Relaxed crystal structures

Mg2HgS3 (Fdd2), relaxed in r2SCAN:
{"group": "Fdd2", "cell": {"a": 8.116, "b": 24.353, "c": 11.504}, "sites": [["Mg", "8a", 0, 0, 0], ["Mg", "8a", 0, 0, 0.4986], ["Mg", "16b", 0.0015, 0.1657, 0.4978], ["Hg", "16b", 0.0004, 0.3312, 0.4989], ["S", "16b", 0, 0.2455, 0.3684], ["S", "16b", 0.0102, 0.0811, 0.875], ["S", "16b", 0.0092, 0.4173, 0.8775]]}

Mg2ZnS3 (Fdd2), relaxed in r2SCAN:
{"group": "Fdd2", "cell": {"a": 7.883, "b": 23.657, "c": 11.128}, "sites": [["Mg", "8a", 0, 0, 0], ["Mg", "8a", 0, 0, 0.4992], ["Mg", "16b", 0.0003, 0.1676, 0.4991], ["Zn", "16b", 0.0006, 0.3351, 0.4994], ["S", "16b", -0.0008, 0.2538, 0.3783], ["S", "16b", -0.0075, 0.0851, 0.8733], ["S", "16b", -0.007, 0.4161, 0.8716]]}

Sr2HgS3 (Fdd2), relaxed in r2SCAN:
{"group": "Fdd2", "cell": {"a": 11.407, "b": 25.598, "c": 8.559}, "sites": [["Sr", "8a", 0, 0, 0.0018], ["Sr", "8a", 0, 0, 0.5], ["Sr", "16b", 0.002, 0.1673, 0.4947], ["Hg", "16b", 0.0058, 0.3318, 0.4569], ["S", "16b", 0.0002, 0.2526, 0.2535], ["S", "16b", -0.02, 0.0844, 0.7485], ["S", "16b", -0.0166, 0.4171, 0.7564]]}

Ca2CdS3 (Fdd2), relaxed in r2SCAN:
{"group": "Fdd2", "cell": {"a": 8.711, "b": 26.133, "c": 12.251}, "sites": [["Ca", "8a", 0, 0, 0], ["Ca", "8a", 0, 0, 0.4975], ["Ca", "16b", -0.0008, 0.1682, 0.4977], ["Cd", "16b", 0.0025, 0.3363, 0.4982], ["S", "16b", -0.0016, 0.2556, 0.3787], ["S", "16b", -0.0121, 0.0855, 0.8714], ["S", "16b", -0.0081, 0.4157, 0.8694]]}

Sr3CdS4 (P-43m), relaxed in r2SCAN:
{"group": "P-43m", "cell": {"a": 6.459}, "sites": [["Cd", "1a", 0, 0, 0], ["Sr", "3c", 0, 0.5, 0.5], ["S", "4e", 0.2325, 0.2325, 0.2325]]}
